Relaxed surfaces of Ta3N4Li2 (P63/mmc)

Miller indices refer to the conventional cell with roughly a = 3.0 Å, c = 22.3 Å. A slab's termination, or an adsorbate's site, needn't be the most stable one. Unless it was free, the lattice is the bulk crystal's, which may come from another functional.

A (0001) slab (4 Li, 8 N and 6 Ta atoms), relaxed in r2SCAN:
18
Lattice="2.9925 0 0 -1.4963 2.5916 0 0 0 36.2844" pbc="T T F"
Li 0 1.728 7.397
N 1.496 0.864 8.292
Ta 0 0 9.556
N 1.496 0.864 11.034
Ta 0 0 12.432
N 1.496 0.864 13.837
Ta 0 0 15.309
N 1.496 0.864 16.588
Li 0 1.728 17.422
Li 1.496 0.864 18.863
N 0 1.728 19.696
Ta 0 0 20.976
N 0 1.728 22.447
Ta 0 0 23.852
N 0 1.728 25.251
Ta 0 0 26.728
N 0 1.728 27.993
Li 1.496 0.864 28.888

A (0001) slab with H added as an adsorbate (1 H, 28 Li, 56 N and 42 Ta atoms), relaxed in r2SCAN with the first 63 atoms held:
127
Lattice="-1.4963 7.7748 0 -7.4813 2.5916 0 0 0 36.2844" pbc="T T F"
Li -2.993 1.728 6.147
Li -7.481 4.319 6.147
Li -4.489 4.319 6.147
Li -1.496 4.319 6.147
Li -5.985 6.911 6.147
Li -2.993 6.911 6.147
Li -7.481 9.503 6.147
N -1.496 0.864 7.042
N -5.985 3.455 7.042
N -2.993 3.455 7.042
N -7.481 6.047 7.042
N -4.489 6.047 7.042
N -1.496 6.047 7.042
N -5.985 8.639 7.042
Ta 0 0 8.306
Ta -4.489 2.592 8.306
Ta -1.496 2.592 8.306
Ta -5.985 5.183 8.306
Ta -2.993 5.183 8.306
Ta -7.481 7.775 8.306
Ta -4.489 7.775 8.306
N -1.496 0.864 9.784
N -5.985 3.455 9.784
N -2.993 3.455 9.784
N -7.481 6.047 9.784
N -4.489 6.047 9.784
N -1.496 6.047 9.784
N -5.985 8.639 9.784
Ta 0 0 11.182
Ta -4.489 2.592 11.182
Ta -1.496 2.592 11.182
Ta -5.985 5.183 11.182
Ta -2.993 5.183 11.182
Ta -7.481 7.775 11.182
Ta -4.489 7.775 11.182
N -1.496 0.864 12.587
N -5.985 3.455 12.587
N -2.993 3.455 12.587
N -7.481 6.047 12.587
N -4.489 6.047 12.587
N -1.496 6.047 12.587
N -5.985 8.639 12.587
Ta 0 0 14.059
Ta -4.489 2.592 14.059
Ta -1.496 2.592 14.059
Ta -5.985 5.183 14.059
Ta -2.993 5.183 14.059
Ta -7.481 7.775 14.059
Ta -4.489 7.775 14.059
N -1.496 0.864 15.338
N -5.985 3.455 15.338
N -2.993 3.455 15.338
N -7.481 6.047 15.338
N -4.489 6.047 15.338
N -1.496 6.047 15.338
N -5.985 8.639 15.338
Li -2.993 1.728 16.172
Li -7.481 4.319 16.172
Li -4.489 4.319 16.172
Li -1.496 4.319 16.172
Li -5.985 6.911 16.172
Li -2.993 6.911 16.172
Li -7.481 9.503 16.172
Li -1.496 0.864 17.609
Li -5.986 3.456 17.609
Li -2.992 3.456 17.609
Li -7.481 6.047 17.609
Li -4.489 6.047 17.609
Li -1.497 6.047 17.609
Li -5.985 8.638 17.609
N -2.992 1.727 18.44
N -7.481 4.319 18.442
N -4.489 4.32 18.44
N -1.496 4.319 18.442
N -5.985 6.911 18.442
N -2.993 6.911 18.441
N -7.482 9.502 18.44
Ta 0 0 19.721
Ta -4.489 2.592 19.718
Ta -1.497 2.592 19.721
Ta -5.985 5.183 19.721
Ta -2.992 5.183 19.721
Ta -7.481 7.775 19.721
Ta -4.489 7.775 19.721
N -2.992 1.727 21.191
N -7.482 4.32 21.193
N -4.488 4.321 21.191
N -1.496 4.32 21.193
N -5.985 6.91 21.193
N -2.993 6.911 21.194
N -7.483 9.502 21.191
Ta -0.001 0 22.597
Ta -4.489 2.592 22.587
Ta -1.496 2.592 22.597
Ta -5.985 5.183 22.597
Ta -2.992 5.184 22.597
Ta -7.481 7.775 22.597
Ta -4.488 7.774 22.597
N -2.991 1.727 23.983
N -7.482 4.319 24
N -4.489 4.321 23.983
N -1.496 4.32 24
N -5.985 6.911 24
N -2.993 6.911 24.003
N -7.482 9.501 23.983
Ta -7.477 2.602 25.484
Ta -4.489 2.592 25.455
Ta -1.512 2.604 25.485
Ta -5.988 5.163 25.485
Ta -2.986 5.174 25.484
Ta -7.462 7.782 25.485
Ta -4.5 7.773 25.484
N -2.985 1.723 26.682
N -7.471 4.315 26.741
N -4.488 4.328 26.682
N -1.505 4.313 26.741
N -5.986 6.921 26.741
N -2.993 6.911 26.744
N -7.489 9.499 26.682
Li -1.503 0.875 27.646
Li -7.481 6.047 27.642
Li -4.495 6.035 27.646
Li -1.483 6.048 27.646
Li -5.823 3.361 27.803
Li -3.156 3.362 27.803
Li -5.984 8.826 27.803
H -4.489 2.592 29.092

A (0001) slab with H added as an adsorbate (1 H, 28 Li, 56 N and 42 Ta atoms), relaxed in r2SCAN with the first 63 atoms held:
127
Lattice="-1.4963 7.7748 0 -7.4813 2.5916 0 0 0 36.2844" pbc="T T F"
Li -2.993 1.728 6.147
Li -7.481 4.319 6.147
Li -4.489 4.319 6.147
Li -1.496 4.319 6.147
Li -5.985 6.911 6.147
Li -2.993 6.911 6.147
Li -7.481 9.503 6.147
N -1.496 0.864 7.042
N -5.985 3.455 7.042
N -2.993 3.455 7.042
N -7.481 6.047 7.042
N -4.489 6.047 7.042
N -1.496 6.047 7.042
N -5.985 8.639 7.042
Ta 0 0 8.306
Ta -4.489 2.592 8.306
Ta -1.496 2.592 8.306
Ta -5.985 5.183 8.306
Ta -2.993 5.183 8.306
Ta -7.481 7.775 8.306
Ta -4.489 7.775 8.306
N -1.496 0.864 9.784
N -5.985 3.455 9.784
N -2.993 3.455 9.784
N -7.481 6.047 9.784
N -4.489 6.047 9.784
N -1.496 6.047 9.784
N -5.985 8.639 9.784
Ta 0 0 11.182
Ta -4.489 2.592 11.182
Ta -1.496 2.592 11.182
Ta -5.985 5.183 11.182
Ta -2.993 5.183 11.182
Ta -7.481 7.775 11.182
Ta -4.489 7.775 11.182
N -1.496 0.864 12.587
N -5.985 3.455 12.587
N -2.993 3.455 12.587
N -7.481 6.047 12.587
N -4.489 6.047 12.587
N -1.496 6.047 12.587
N -5.985 8.639 12.587
Ta 0 0 14.059
Ta -4.489 2.592 14.059
Ta -1.496 2.592 14.059
Ta -5.985 5.183 14.059
Ta -2.993 5.183 14.059
Ta -7.481 7.775 14.059
Ta -4.489 7.775 14.059
N -1.496 0.864 15.338
N -5.985 3.455 15.338
N -2.993 3.455 15.338
N -7.481 6.047 15.338
N -4.489 6.047 15.338
N -1.496 6.047 15.338
N -5.985 8.639 15.338
Li -2.993 1.728 16.172
Li -7.481 4.319 16.172
Li -4.489 4.319 16.172
Li -1.496 4.319 16.172
Li -5.985 6.911 16.172
Li -2.993 6.911 16.172
Li -7.481 9.503 16.172
Li -1.497 0.864 17.611
Li -5.985 3.455 17.61
Li -2.993 3.455 17.611
Li -7.481 6.047 17.61
Li -4.489 6.047 17.61
Li -1.496 6.047 17.61
Li -5.985 8.639 17.611
N -2.993 1.728 18.445
N -7.481 4.319 18.443
N -4.489 4.319 18.443
N -1.496 4.319 18.443
N -5.985 6.911 18.443
N -2.993 6.911 18.443
N -7.481 9.503 18.443
Ta -0.001 0 19.722
Ta -4.488 2.591 19.724
Ta -1.497 2.592 19.724
Ta -5.985 5.183 19.722
Ta -2.993 5.183 19.722
Ta -7.481 7.775 19.722
Ta -4.489 7.775 19.724
N -2.993 1.728 21.197
N -7.483 4.32 21.194
N -4.488 4.317 21.194
N -1.496 4.317 21.194
N -5.984 6.912 21.194
N -2.994 6.912 21.194
N -7.48 9.503 21.194
Ta 0 0.001 22.596
Ta -4.488 2.591 22.603
Ta -1.497 2.591 22.603
Ta -5.985 5.183 22.595
Ta -2.993 5.183 22.596
Ta -7.481 7.774 22.596
Ta -4.489 7.776 22.603
N -2.993 1.728 24.025
N -7.48 4.321 23.998
N -4.491 4.32 23.998
N -1.496 4.319 23.999
N -5.984 6.909 23.998
N -2.992 6.911 23.999
N -7.481 9.502 23.999
Ta -7.47 2.595 25.469
Ta -4.513 2.604 25.481
Ta -1.473 2.606 25.481
Ta -5.985 5.183 25.467
Ta -3.001 5.191 25.469
Ta -4.488 7.747 25.481
Ta -7.484 7.763 25.469
N -7.476 4.317 26.741
N -4.49 4.325 26.741
N -1.494 4.326 26.742
N -5.989 6.908 26.741
N -2.988 6.905 26.742
N -7.488 9.501 26.742
N -2.993 1.728 26.826
Li -1.496 6.047 27.641
Li -1.345 0.775 27.665
Li -5.976 3.46 27.653
Li -2.991 3.631 27.665
Li -7.481 6.037 27.653
Li -4.497 6.052 27.653
Li -6.138 8.552 27.665
H -2.993 1.728 27.869
